Relaxed point defects in Ba3Mo2O9 (R-3c)

Each is one defect in a periodic cell, named by the atoms that it adds and removes. Nearby atoms may have rearranged, and its site needn't be the most stable one. Unless it was free, the lattice is the bulk crystal's, which may come from another functional.

One interstitial Li atom (Ba12LiMo8O36, charge -3), loosely relaxed in r2SCAN:
57
Lattice="-5.0657 -8.774 0 -10.1313 0 0 0 -5.8493 -9.2916" pbc="T T T"
Li -15.156 -14.601 -9.276
Mo -5.038 -8.744 -8.987
O -5.893 -10.138 -8.247
O -3.416 -8.779 -8.23
O -5.841 -7.327 -8.239
O -10.884 -12.937 -8.105
Ba -13.509 -11.759 -8.076
O -8.629 -11.701 -8.065
O -10.826 -10.37 -8.112
Ba -8.482 -8.693 -8.084
Ba -3.284 -5.787 -8.08
O -5.83 -13.21 -7.956
O -10.936 -7.194 -7.936
O -8.523 -5.834 -7.942
Mo -10.117 -5.824 -6.861
Mo -10.089 -11.673 -6.635
O -11.728 -11.628 -5.89
Ba -6.682 -11.648 -5.791
O -9.279 -10.28 -5.849
O -4.235 -10.167 -5.759
Ba -11.85 -8.738 -5.797
O -4.205 -7.333 -5.755
Ba -6.737 -5.857 -5.785
O -4.28 -4.325 -5.845
O -6.697 -8.732 -5.737
O -9.301 -7.285 -5.716
O -1.656 -5.769 -5.713
O -9.263 -4.38 -5.715
Mo -5.05 -8.74 -4.901
Mo -10.114 -5.822 -4.368
O -5.89 -10.19 -3.556
O -13.513 -8.792 -3.556
O -5.844 -7.263 -3.559
Ba -8.439 -8.707 -3.488
O -10.95 -7.238 -3.524
O -8.469 -5.833 -3.522
Ba -3.321 -5.837 -3.481
O -10.922 -4.394 -3.514
Ba -8.477 -2.915 -3.479
O -10.888 -10.237 -3.403
O -5.901 -4.271 -3.419
O -3.436 -2.927 -3.393
Mo -5.064 -2.897 -2.632
Mo -5.055 -8.735 -2.407
O -6.65 -8.723 -1.341
O -4.224 -7.373 -1.333
O -9.34 -1.35 -1.31
Ba -11.883 -8.776 -1.19
Ba -6.689 -5.869 -1.186
O -4.346 -4.195 -1.173
O -6.536 -2.854 -1.184
Ba -1.658 -2.799 -1.187
O -4.277 -1.625 -1.162
O -11.75 -5.788 -1.061
O -9.323 -7.233 -1.01
O -9.266 -4.429 -1.018
Mo -10.142 -5.811 -0.282

One interstitial Li atom (Ba12LiMo8O36, charge -2, atomic moments summing to 0.9 μB), loosely relaxed in r2SCAN:
57
Lattice="-5.0657 -8.774 0 -10.1313 0 0 0 -5.8493 -9.2916" pbc="T T T"
Mo -5.051 -8.735 -8.987
O -5.859 -10.157 -8.243
O -3.42 -8.743 -8.242
O -5.876 -7.337 -8.229
O -10.85 -12.955 -8.082
Ba -13.481 -11.704 -8.096
O -8.63 -11.656 -8.085
O -10.864 -10.385 -8.097
Ba -8.465 -8.741 -8.1
Ba -3.34 -5.786 -8.093
O -5.847 -13.232 -7.965
O -10.907 -7.192 -7.959
O -8.533 -5.803 -7.948
Mo -10.119 -5.828 -6.946
Mo -10.109 -11.675 -6.626
O -11.735 -11.677 -5.863
O -9.316 -10.255 -5.863
O -4.224 -4.298 -5.854
Ba -6.692 -11.647 -5.794
O -4.204 -10.155 -5.773
Ba -11.851 -8.732 -5.797
O -4.226 -7.321 -5.776
Ba -6.734 -5.859 -5.781
O -6.703 -8.759 -5.741
O -9.316 -7.201 -5.692
O -1.575 -5.821 -5.686
O -9.339 -4.434 -5.673
Mo -5.05 -8.744 -4.923
Mo -10.113 -5.82 -4.258
O -5.853 -10.222 -3.573
O -13.512 -8.742 -3.573
O -5.864 -7.276 -3.576
Ba -8.424 -8.748 -3.49
O -10.911 -7.248 -3.479
Ba -3.363 -5.852 -3.478
O -8.482 -5.811 -3.477
O -10.954 -4.435 -3.463
Ba -8.446 -2.872 -3.473
O -10.916 -10.258 -3.39
O -5.875 -4.289 -3.418
O -3.43 -2.894 -3.404
Mo -5.051 -2.905 -2.629
Mo -5.06 -8.744 -2.433
O -6.649 -8.747 -1.359
O -4.259 -7.366 -1.333
O -9.313 -1.33 -1.323
Ba -11.881 -8.779 -1.188
Ba -6.67 -5.867 -1.184
O -4.312 -4.179 -1.182
O -6.536 -2.896 -1.171
Ba -1.666 -2.799 -1.178
O -4.309 -1.607 -1.161
O -9.305 -7.222 -1.016
O -11.747 -5.823 -1.03
O -9.303 -4.405 -1.034
Mo -10.122 -5.809 -0.276
Li -5.013 -8.705 -0.062

One interstitial Li atom (Ba24LiMo16O72, atomic moments summing to 0.9 μB), loosely relaxed in r2SCAN:
113
Lattice="0 11.6987 4.6458 10.1313 -5.8493 4.6458 10.1313 5.8493 -4.6458" pbc="T T T"
O 9.327 4.436 -3.398
O 11.762 5.851 -3.4
O 9.327 7.252 -3.401
Mo 10.139 5.847 -2.634
Ba 8.459 2.962 -1.167
O 10.867 4.561 -1.154
O 8.64 5.846 -1.168
O 10.864 7.133 -1.159
Ba 8.416 8.729 -1.196
O 5.869 1.518 -1.073
O 16.021 1.501 -1.14
O 3.438 2.926 -1.077
O 13.556 2.918 -1.128
O 5.887 4.332 -1.085
O 16.018 4.344 -1.145
Ba 13.454 5.861 -1.139
O 10.946 10.284 -1.074
O 8.503 11.702 -1.083
O 10.949 13.092 -1.071
Mo 15.204 2.924 -0.393
Mo 5.063 2.934 -0.317
Mo 10.125 11.688 -0.314
Mo 10.115 5.858 0.314
O 16.787 2.928 1.045
O 14.411 1.536 1.059
Ba 11.835 2.925 1.149
O 14.407 4.304 1.052
O 9.302 4.446 1.074
Ba 6.722 5.815 1.133
O 11.734 5.858 1.087
O 9.294 7.265 1.073
Ba 6.801 11.672 1.138
O 9.325 -1.411 1.249
O 11.756 -0.006 1.247
Ba 16.877 0.013 1.155
Ba 6.753 0.079 1.185
O 4.326 1.648 1.166
Ba 1.741 2.935 1.166
O 6.553 2.935 1.159
O 4.325 4.218 1.155
Ba 16.882 5.829 1.157
O 14.385 7.371 1.245
Ba 11.784 8.806 1.17
O 16.825 8.776 1.249
O 14.382 10.18 1.25
O 9.382 10.405 1.159
O 11.61 11.69 1.168
O 9.383 12.976 1.161
Ba 11.772 14.576 1.184
O 9.319 1.404 1.252
O 4.289 7.398 1.316
O 6.628 8.784 1.343
O 4.281 10.122 1.335
Mo 10.135 -0.005 2.016
Mo 15.197 8.774 2.015
Mo 15.192 2.921 2.288
Mo 5.045 8.747 2.285
Mo 5.07 2.938 2.635
Mo 10.117 11.689 2.637
O 16.003 1.569 3.335
O 13.623 2.923 3.331
O 15.989 4.292 3.332
O 5.889 1.539 3.405
O 3.443 2.939 3.4
O 5.873 4.353 3.392
O 10.933 10.282 3.402
O 8.491 11.679 3.396
O 10.92 13.098 3.407
Ba 8.49 -2.885 3.506
O 10.885 -1.277 3.49
O 8.656 0.006 3.495
Ba 13.491 0.051 3.46
O 10.884 1.292 3.483
Ba 8.473 2.89 3.485
Ba 13.565 5.84 3.455
Ba 3.382 5.851 3.534
O 15.945 7.477 3.48
Ba 8.424 8.771 3.519
O 13.719 8.76 3.489
Ba 18.534 8.764 3.485
O 15.946 10.049 3.494
Ba 13.53 11.643 3.505
Ba 3.39 11.683 3.521
O 10.943 4.436 3.56
O 8.516 5.858 3.572
O 10.951 7.259 3.567
O 5.823 7.478 3.623
O 3.564 8.761 3.617
O 5.8 10.063 3.646
Mo 10.144 5.849 4.328
Li 15.264 2.961 4.584
Mo 10.153 0.01 4.964
Mo 15.202 8.749 4.963
Mo 5.082 8.787 5.137
O 9.345 -1.394 5.735
O 11.78 0.014 5.723
O 9.337 1.42 5.724
O 14.39 7.337 5.72
O 16.83 8.751 5.723
O 14.389 10.15 5.733
Ba 11.81 2.975 5.777
O 9.403 4.558 5.804
Ba 6.822 5.82 5.829
O 11.629 5.844 5.8
O 9.402 7.129 5.811
O 4.253 7.354 5.8
Ba 11.81 8.723 5.811
O 6.715 8.77 5.835
O 4.237 10.189 5.831
Mo 10.148 5.838 7.28
O 10.971 4.434 8.037
O 10.96 7.247 8.045
O 8.526 5.83 8.051

One interstitial Cu atom (Ba12CuMo8O36, charge +3), loosely relaxed in r2SCAN:
57
Lattice="-5.0657 -8.774 0 -10.1313 0 0 0 -5.8493 -9.2916" pbc="T T T"
Mo -4.965 -8.744 -8.936
O -5.713 -10.411 -8.318
O -5.71 -13.071 -8.201
Ba -8.427 -8.885 -8.204
O -10.943 -7.115 -8.15
O -8.412 -5.765 -8.204
O -8.615 -11.688 -8.087
O -3.41 -8.812 -8.095
O -5.929 -7.53 -8.121
Ba -3.289 -5.695 -8.111
O -10.836 -12.953 -7.965
O -10.826 -10.374 -8.018
Ba -13.157 -11.583 -7.603
Mo -9.957 -5.856 -7.36
Mo -9.931 -11.672 -6.544
O -9.352 -7.096 -6.017
Ba -6.602 -11.654 -5.901
Ba -11.744 -8.666 -5.864
Ba -6.744 -5.807 -5.851
O -1.424 -5.726 -5.919
O -9.352 -4.508 -5.889
O -9.147 -10.222 -5.841
O -6.599 -8.814 -5.803
O -4.206 -7.292 -5.778
O -4.065 -4.292 -5.787
O -11.523 -11.645 -5.693
O -4.153 -10.093 -5.55
Mo -5.042 -8.622 -4.962
Mo -10.264 -5.748 -4.44
O -8.576 -5.827 -3.796
O -10.98 -7.208 -3.697
Ba -8.468 -8.837 -3.644
O -5.912 -7.468 -3.6
O -10.974 -4.38 -3.566
O -5.967 -4.35 -3.454
Ba -8.563 -2.825 -3.475
O -10.97 -10.262 -3.365
O -5.859 -10.028 -3.408
O -13.79 -8.627 -3.355
Ba -3.437 -5.815 -3.447
O -3.557 -3.006 -3.165
Mo -5.261 -2.955 -2.614
Mo -5.203 -8.819 -2.05
Ba -7.277 -5.893 -1.665
O -6.807 -8.667 -1.279
O -4.455 -7.21 -1.266
Ba -11.897 -8.735 -1.194
O -6.553 -3.007 -1.159
O -9.405 -1.336 -1.185
O -9.465 -4.483 -1.051
O -4.372 -4.487 -1.056
Ba -1.725 -2.955 -1.12
O -9.499 -7.276 -1.009
O -4.324 -1.813 -1.028
O -11.898 -5.87 -0.913
Mo -10.272 -5.864 -0.191
Cu -5.078 -5.93 -0.103

One interstitial Cu atom (Ba12CuMo8O36, charge -1), loosely relaxed in r2SCAN:
57
Lattice="-5.0657 -8.774 0 -10.1313 0 0 0 -5.8493 -9.2916" pbc="T T T"
Mo -5.094 -8.793 -9.018
O -5.911 -10.197 -8.275
O -3.47 -8.798 -8.26
O -5.902 -7.383 -8.255
O -10.868 -13.003 -8.105
O -8.671 -11.672 -8.057
O -10.902 -10.421 -8.11
Ba -8.525 -8.74 -8.089
Ba -13.49 -11.735 -8.045
Ba -3.351 -5.827 -8.045
O -10.983 -7.244 -7.869
O -8.566 -5.767 -7.913
O -5.996 -13.185 -7.803
Mo -10.126 -5.904 -6.855
Mo -10.095 -11.691 -6.635
O -11.751 -11.691 -5.897
O -9.327 -10.286 -5.833
O -4.231 -10.139 -5.814
Ba -11.785 -8.774 -5.757
O -6.7 -8.81 -5.844
O -4.268 -7.333 -5.848
Ba -6.798 -5.804 -5.82
O -4.272 -4.338 -5.848
Ba -6.741 -11.744 -5.728
O -9.249 -7.32 -5.73
O -9.338 -4.402 -5.688
O -1.659 -5.847 -5.644
Mo -5.084 -8.729 -5.106
Mo -10.128 -5.866 -4.353
O -5.75 -10.129 -3.619
O -13.664 -8.807 -3.619
O -5.781 -7.554 -3.604
Ba -8.436 -2.964 -3.604
Ba -8.412 -8.726 -3.493
O -10.905 -7.318 -3.512
Ba -3.331 -5.885 -3.473
O -8.442 -5.849 -3.542
O -10.928 -4.461 -3.47
O -10.94 -10.297 -3.423
O -5.835 -4.321 -3.449
O -3.402 -2.895 -3.423
Mo -5.027 -2.909 -2.668
Mo -4.957 -8.953 -2.236
O -6.639 -8.974 -1.362
O -4.105 -7.485 -1.379
O -9.23 -1.514 -1.357
Ba -6.867 -5.647 -1.327
Ba -11.751 -8.811 -1.166
O -4.322 -4.219 -1.212
O -6.55 -2.939 -1.213
O -4.331 -1.647 -1.198
O -11.769 -5.88 -1.054
Ba -1.735 -2.97 -1.13
O -9.277 -7.249 -1.006
O -9.331 -4.456 -1.01
Mo -10.164 -5.869 -0.267
Cu -5.48 -7.988 -0.129

One interstitial Cu atom (Ba12CuMo8O36, charge -3), loosely relaxed in r2SCAN:
57
Lattice="-5.0657 -8.774 0 -10.1313 0 0 0 -5.8493 -9.2916" pbc="T T T"
Cu -14.683 -13.767 -9.044
Mo -5.125 -8.754 -9.015
O -3.462 -8.77 -8.313
O -5.865 -10.195 -8.244
O -5.877 -7.343 -8.231
O -10.889 -12.953 -8.079
O -8.654 -11.685 -8.077
O -10.859 -10.386 -8.053
Ba -8.53 -8.742 -8.077
Ba -3.326 -5.861 -8.094
O -6.056 -13.311 -7.911
Ba -13.377 -11.473 -7.887
O -10.995 -7.318 -7.89
O -8.502 -6.058 -7.896
Mo -10.179 -5.926 -6.874
Mo -10.067 -11.695 -6.616
O -4.228 -4.35 -5.858
O -11.687 -11.678 -5.818
Ba -6.677 -11.673 -5.781
O -9.259 -10.308 -5.829
O -4.249 -7.361 -5.821
Ba -6.738 -5.871 -5.799
O -9.3 -4.406 -5.779
O -4.178 -10.165 -5.74
O -6.712 -8.786 -5.73
Ba -11.825 -8.726 -5.702
O -9.358 -7.345 -5.677
O -1.669 -5.914 -5.671
Mo -5.066 -8.746 -4.902
Mo -10.107 -5.823 -4.376
O -5.855 -10.257 -3.564
O -13.537 -8.703 -3.584
O -5.816 -7.261 -3.615
Ba -8.462 -8.718 -3.517
O -10.9 -7.231 -3.453
Ba -3.331 -5.861 -3.523
O -8.444 -5.811 -3.548
O -10.946 -4.404 -3.549
Ba -8.453 -2.922 -3.504
O -3.417 -2.894 -3.453
O -10.924 -10.262 -3.383
O -5.884 -4.269 -3.427
Mo -5.012 -2.909 -2.65
Mo -5.092 -8.785 -2.409
O -6.698 -8.694 -1.451
O -4.232 -7.282 -1.439
O -9.276 -1.335 -1.396
Ba -6.72 -5.853 -1.267
Ba -11.854 -8.777 -1.24
O -4.336 -4.173 -1.228
O -6.553 -2.9 -1.162
Ba -1.653 -2.807 -1.177
O -4.32 -1.606 -1.195
O -9.339 -7.23 -1.017
O -11.773 -5.775 -1.004
O -9.319 -4.414 -1.008
Mo -10.149 -5.827 -0.264

One interstitial Cu atom (Ba12CuMo8O36, charge -2, atomic moments summing to 0.9 μB), loosely relaxed in r2SCAN:
57
Lattice="-5.0657 -8.774 0 -10.1313 0 0 0 -5.8493 -9.2916" pbc="T T T"
Cu -14.691 -13.79 -9.077
Mo -5.117 -8.752 -9.016
O -3.456 -8.764 -8.309
O -5.859 -10.195 -8.248
O -5.877 -7.344 -8.228
O -10.885 -12.954 -8.077
O -8.65 -11.682 -8.075
O -10.859 -10.383 -8.055
Ba -8.492 -8.781 -8.095
Ba -3.378 -5.847 -8.117
O -6.051 -13.321 -7.933
Ba -13.374 -11.467 -7.908
O -10.995 -7.32 -7.919
O -8.51 -6.059 -7.913
Mo -10.192 -5.949 -6.967
Mo -10.069 -11.692 -6.614
O -4.22 -4.344 -5.86
O -11.693 -11.683 -5.825
Ba -6.668 -11.672 -5.788
O -9.271 -10.293 -5.835
O -4.184 -10.173 -5.75
O -4.234 -7.361 -5.819
Ba -6.746 -5.869 -5.8
O -6.711 -8.785 -5.738
Ba -11.829 -8.736 -5.704
O -9.387 -7.264 -5.656
O -1.582 -5.9 -5.65
O -9.35 -4.491 -5.745
Mo -5.063 -8.747 -4.913
Mo -10.107 -5.819 -4.262
O -5.856 -10.259 -3.568
O -13.536 -8.708 -3.593
O -5.826 -7.265 -3.624
Ba -8.428 -8.754 -3.528
Ba -3.378 -5.86 -3.535
O -8.458 -5.802 -3.5
O -10.937 -4.413 -3.491
Ba -8.433 -2.878 -3.494
O -3.42 -2.898 -3.457
O -10.919 -10.255 -3.382
O -10.895 -7.219 -3.421
O -5.891 -4.267 -3.426
Mo -5.012 -2.909 -2.649
Mo -5.094 -8.785 -2.417
O -6.692 -8.693 -1.448
O -4.231 -7.273 -1.449
O -9.274 -1.324 -1.391
Ba -6.715 -5.844 -1.252
Ba -11.85 -8.787 -1.23
O -4.331 -4.17 -1.23
O -6.553 -2.899 -1.158
Ba -1.663 -2.806 -1.178
O -4.321 -1.604 -1.194
O -9.344 -7.229 -1.018
O -11.772 -5.772 -1.004
O -9.314 -4.416 -1.01
Mo -10.15 -5.823 -0.262

One interstitial Cu atom (Ba12CuMo8O36, atomic moments summing to 0.9 μB), loosely relaxed in r2SCAN:
57
Lattice="-5.0657 -8.774 0 -10.1313 0 0 0 -5.8493 -9.2916" pbc="T T T"
Mo -5.093 -8.788 -9.018
O -5.917 -10.191 -8.275
O -3.472 -8.794 -8.252
O -5.902 -7.38 -8.252
O -10.861 -13.003 -8.099
Ba -13.478 -11.693 -8.066
O -8.666 -11.669 -8.051
O -10.9 -10.42 -8.093
Ba -8.494 -8.799 -8.101
Ba -3.387 -5.819 -8.078
O -11.003 -7.237 -7.925
O -8.523 -5.75 -7.94
O -5.988 -13.186 -7.816
Mo -10.091 -5.93 -7.014
Mo -10.092 -11.69 -6.623
O -11.75 -11.706 -5.893
O -9.32 -10.284 -5.828
O -4.24 -10.156 -5.829
Ba -11.771 -8.757 -5.762
O -6.698 -8.794 -5.844
O -4.247 -7.337 -5.848
Ba -6.789 -5.811 -5.814
O -4.251 -4.339 -5.848
Ba -6.735 -11.749 -5.747
O -9.328 -7.25 -5.725
O -1.515 -5.886 -5.606
O -9.38 -4.519 -5.647
Mo -5.074 -8.736 -5.119
Mo -10.148 -5.846 -4.22
O -5.754 -10.132 -3.632
O -13.66 -8.817 -3.631
O -5.774 -7.551 -3.612
Ba -8.4 -2.911 -3.627
Ba -8.39 -8.761 -3.503
O -8.463 -5.888 -3.527
Ba -3.401 -5.891 -3.473
O -10.926 -10.29 -3.426
O -10.882 -7.305 -3.445
O -10.932 -4.475 -3.397
O -5.847 -4.315 -3.448
O -3.399 -2.915 -3.417
Mo -5.024 -2.908 -2.662
Mo -4.968 -8.955 -2.244
O -6.655 -8.969 -1.372
O -4.108 -7.485 -1.388
O -9.241 -1.515 -1.368
Ba -6.88 -5.614 -1.321
Ba -11.768 -8.824 -1.154
O -4.33 -4.222 -1.207
O -6.555 -2.927 -1.214
O -4.329 -1.648 -1.195
Ba -1.741 -2.953 -1.103
O -9.285 -7.246 -1.006
O -11.777 -5.877 -1.043
O -9.338 -4.459 -1.003
Mo -10.172 -5.874 -0.256
Cu -5.529 -7.915 -0.182

One interstitial Cu atom (Ba12CuMo8O36, charge +2, atomic moments summing to 1 μB), loosely relaxed in r2SCAN:
57
Lattice="-5.0657 -8.774 0 -10.1313 0 0 0 -5.8493 -9.2916" pbc="T T T"
Mo -4.988 -8.737 -9.057
O -5.918 -7.431 -8.257
O -8.6 -11.687 -8.154
O -10.817 -10.447 -8.158
O -5.816 -10.203 -8.249
Ba -8.449 -8.764 -8.187
O -3.425 -8.797 -8.2
O -10.796 -12.958 -8.135
Ba -13.481 -11.702 -8.145
Cu -6.839 -11.709 -8.15
Ba -3.388 -5.862 -8.105
O -8.486 -5.832 -8.093
O -5.805 -13.2 -8.038
O -10.987 -7.196 -8.032
Mo -10.045 -5.894 -7.233
Mo -10.19 -11.676 -6.635
O -11.786 -11.677 -5.866
O -9.323 -10.28 -5.926
O -9.386 -7.143 -5.902
Ba -6.772 -5.868 -5.867
O -4.231 -4.281 -5.923
Ba -11.817 -8.719 -5.798
O -4.253 -7.359 -5.763
O -9.418 -4.564 -5.791
O -4.275 -10.177 -5.727
O -6.702 -8.779 -5.733
O -1.48 -5.821 -5.722
Ba -6.818 -11.715 -5.318
Mo -5.072 -8.756 -4.988
Mo -10.191 -5.818 -4.324
O -8.492 -5.886 -3.7
O -10.903 -7.285 -3.584
O -5.84 -4.308 -3.583
O -5.818 -10.065 -3.477
O -13.728 -8.772 -3.495
Ba -8.44 -8.773 -3.507
O -5.815 -7.481 -3.523
Ba -3.415 -5.941 -3.46
Ba -8.484 -2.83 -3.533
O -10.91 -10.265 -3.415
O -10.907 -4.465 -3.411
O -3.43 -2.885 -3.304
Mo -5.122 -2.951 -2.673
Mo -5.071 -8.789 -2.008
Ba -6.828 -5.831 -1.686
O -6.705 -8.764 -1.27
O -4.279 -7.366 -1.266
O -6.551 -2.952 -1.272
Ba -11.811 -8.826 -1.202
O -4.358 -4.214 -1.207
O -9.326 -1.414 -1.231
O -9.327 -7.26 -1.08
O -11.795 -5.878 -1.131
O -9.309 -4.484 -1.083
Ba -1.71 -2.893 -1.128
O -4.324 -1.634 -1.1
Mo -10.194 -5.867 -0.369

One interstitial Cu atom (Ba24CuMo16O72, charge +1), relaxed in r2SCAN:
113
Lattice="0 11.6987 4.6458 10.1313 -5.8493 4.6458 10.1313 5.8493 -4.6458" pbc="T T T"
O 9.306 4.447 -3.411
O 11.748 5.853 -3.353
O 9.295 7.258 -3.396
Mo 10.097 5.849 -2.629
Ba 8.45 2.951 -1.175
O 10.839 4.553 -1.17
O 8.622 5.847 -1.162
Ba 13.461 5.848 -1.163
O 10.839 7.141 -1.157
O 5.85 1.493 -1.091
O 3.423 2.909 -1.09
O 5.868 4.32 -1.133
Ba 8.45 8.743 -1.148
O 10.924 10.304 -1.082
O 8.488 11.716 -1.075
O 10.932 13.119 -1.071
O 16.007 1.517 -1.04
O 13.565 2.911 -1.047
O 16.024 4.322 -1.046
Mo 5.057 2.925 -0.353
Mo 15.193 2.926 -0.286
Mo 10.112 11.713 -0.315
Mo 10.099 5.846 0.302
O 11.75 5.841 1.025
O 6.534 2.913 1.12
Ba 11.845 2.887 1.14
O 4.319 4.189 1.122
O 9.298 4.438 1.072
Ba 6.723 5.771 1.141
O 9.31 7.248 1.085
O 14.41 7.408 1.077
Ba 11.756 8.852 1.12
O 4.275 -1.556 1.247
Ba 6.763 0.046 1.17
O 11.756 -0.006 1.243
Ba 16.849 0.07 1.182
O 9.316 1.393 1.247
O 4.306 1.612 1.159
O 14.45 1.657 1.201
O 16.665 2.933 1.204
Ba 1.713 2.961 1.184
O 14.437 4.235 1.166
Ba 16.893 5.803 1.156
O 16.834 8.824 1.222
O 14.405 10.222 1.195
O 9.377 10.415 1.157
Ba 6.783 11.694 1.163
O 11.604 11.698 1.162
O 9.376 12.983 1.168
Ba 11.755 14.545 1.206
O 9.322 -1.423 1.253
O 4.262 7.326 1.316
O 6.723 8.74 1.288
O 4.294 10.09 1.312
Mo 15.182 8.786 1.928
Mo 10.134 -0.013 2.013
Mo 5.133 8.684 2.111
Mo 5.061 2.92 2.61
Mo 10.112 11.683 2.64
Mo 15.189 2.921 2.678
Ba 13.474 5.913 3.009
O 5.892 1.525 3.37
O 3.433 2.937 3.372
O 13.554 2.937 3.415
O 5.874 4.33 3.364
O 15.982 4.352 3.416
O 15.929 7.515 3.397
O 13.722 8.788 3.365
Ba 18.538 8.773 3.45
O 10.933 10.278 3.396
O 8.488 11.681 3.402
O 10.923 13.092 3.407
Ba 8.459 -2.876 3.5
O 10.872 -1.285 3.49
O 8.644 -0.001 3.486
Ba 13.447 -0.002 3.487
O 10.872 1.284 3.482
O 15.999 1.525 3.456
Ba 8.461 2.873 3.472
O 8.503 5.844 3.546
Ba 3.392 5.871 3.52
O 5.823 7.449 3.519
Ba 8.409 8.774 3.525
O 15.95 10.089 3.454
Ba 13.524 11.672 3.453
O 10.95 4.442 3.562
O 10.952 7.243 3.559
O 3.595 8.755 3.604
O 5.801 10.026 3.57
Ba 3.342 11.638 3.955
Mo 10.116 5.841 4.31
Mo 15.252 8.846 4.86
Mo 10.132 0.01 4.959
Mo 5.047 8.765 5.042
O 14.406 7.437 5.648
O 9.315 -1.395 5.726
O 11.755 0.004 5.727
O 9.321 1.421 5.72
O 6.7 8.725 5.746
O 16.842 8.789 5.681
O 14.389 10.207 5.656
Ba 11.817 2.934 5.819
O 9.419 4.578 5.807
Cu 13.497 5.824 5.801
Ba 6.807 5.851 5.806
O 11.624 5.861 5.806
O 9.413 7.119 5.806
O 4.273 7.328 5.776
Ba 11.816 8.758 5.797
Mo 10.115 5.858 7.302
O 10.958 4.458 8.048
O 8.502 5.849 8.068
O 10.943 7.258 8.054

One interstitial S atom (Ba12Mo8O36S, charge -2, atomic moments summing to 1.8 μB), loosely relaxed in r2SCAN:
57
Lattice="-5.0657 -8.774 0 -10.1313 0 0 0 -5.8493 -9.2916" pbc="T T T"
Mo -5.114 -8.858 -9.01
O -3.463 -8.811 -8.273
O -5.916 -10.226 -8.202
Ba -8.518 -8.751 -8.175
O -5.837 -7.419 -8.234
Ba -3.404 -5.901 -8.17
O -10.883 -12.945 -8.104
O -8.685 -11.635 -8.102
O -10.876 -10.364 -8.063
O -10.986 -7.278 -8.037
O -6.35 -13.282 -7.946
Ba -13.316 -11.518 -7.89
O -8.292 -6.09 -7.926
Mo -10.001 -5.819 -7.315
Mo -10.029 -11.642 -6.622
O -9.398 -4.423 -5.888
O -4.189 -4.303 -5.884
O -11.655 -11.653 -5.831
Ba -6.674 -11.694 -5.821
O -9.249 -10.229 -5.845
O -4.211 -10.091 -5.784
Ba -11.749 -8.632 -5.843
Ba -6.766 -5.816 -5.781
O -6.651 -8.673 -5.698
O -4.215 -7.287 -5.728
O -9.376 -7.092 -5.747
O -1.451 -5.846 -5.727
Mo -5.005 -8.713 -4.94
Mo -10.192 -5.815 -4.352
O -5.807 -10.041 -3.567
Ba -8.403 -8.718 -3.567
O -8.508 -5.747 -3.639
O -10.926 -4.363 -3.567
O -13.741 -8.757 -3.528
O -10.933 -7.196 -3.479
Ba -8.512 -2.791 -3.488
O -10.944 -10.216 -3.413
O -5.791 -7.353 -3.447
Ba -3.415 -5.859 -3.423
O -5.883 -4.229 -3.434
O -3.427 -2.882 -3.449
Mo -5.028 -2.837 -2.662
Mo -5.207 -8.775 -1.997
O -6.934 -9.018 -1.42
Ba -6.952 -5.637 -1.419
O -3.824 -7.446 -1.317
O -4.37 -4.201 -1.217
O -6.594 -2.922 -1.166
O -4.365 -1.65 -1.2
O -9.327 -1.45 -1.249
Ba -11.832 -8.878 -1.108
O -9.364 -7.22 -1.072
Ba -1.697 -2.882 -1.14
O -11.798 -5.751 -1.034
O -9.372 -4.431 -1.037
Mo -10.196 -5.85 -0.272
S -5.081 -7.372 -0.018

One interstitial S atom (Ba12Mo8O36S), loosely relaxed in r2SCAN:
57
Lattice="-5.0657 -8.774 0 -10.1313 0 0 0 -5.8493 -9.2916" pbc="T T T"
Mo -5.095 -8.699 -8.929
O -5.906 -10.106 -8.187
O -5.927 -7.291 -8.189
Ba -3.385 -5.791 -8.166
O -10.921 -12.941 -8.125
O -10.909 -10.408 -8.052
Ba -8.477 -8.793 -8.15
O -3.483 -8.686 -8.128
O -5.923 -13.22 -8.033
O -8.63 -11.681 -8.026
O -10.937 -7.257 -8.038
O -8.503 -5.849 -8.05
Ba -13.448 -11.545 -7.677
Mo -10.135 -5.829 -7.311
Mo -10.047 -11.627 -6.621
Ba -6.807 -5.816 -5.88
O -4.249 -4.337 -5.908
O -11.65 -11.692 -5.773
Ba -6.685 -11.66 -5.83
O -9.281 -10.228 -5.816
Ba -11.762 -8.693 -5.774
O -4.225 -7.329 -5.761
O -9.385 -7.112 -5.808
O -1.464 -5.836 -5.816
O -9.356 -4.539 -5.822
O -6.675 -8.729 -5.688
O -4.291 -10.152 -5.639
Mo -5.052 -8.666 -4.919
Mo -10.103 -5.855 -4.349
Ba -3.346 -5.708 -3.804
O -10.936 -7.243 -3.577
O -8.475 -5.847 -3.586
O -10.908 -4.427 -3.618
O -5.906 -10.172 -3.494
O -13.767 -8.878 -3.462
Ba -8.43 -8.783 -3.483
Ba -8.452 -2.918 -3.502
O -10.987 -10.236 -3.399
O -5.801 -7.576 -3.447
O -3.485 -2.867 -3.377
O -5.87 -4.297 -3.337
Mo -5.113 -2.851 -2.602
Mo -5.207 -9.092 -2.051
O -11.641 -5.811 -1.263
O -9.411 -1.671 -1.254
O -6.812 -8.963 -1.249
Ba -11.888 -8.778 -1.179
Ba -7.01 -5.795 -1.222
O -4.351 -7.788 -1.116
S -4.224 -6.075 -1.086
O -4.249 -4.024 -1.096
Ba -1.798 -3.037 -1.092
O -6.586 -2.909 -1.142
O -4.422 -1.554 -1.132
O -9.328 -7.265 -1.028
O -9.348 -4.453 -0.943
Mo -10.218 -5.894 -0.264
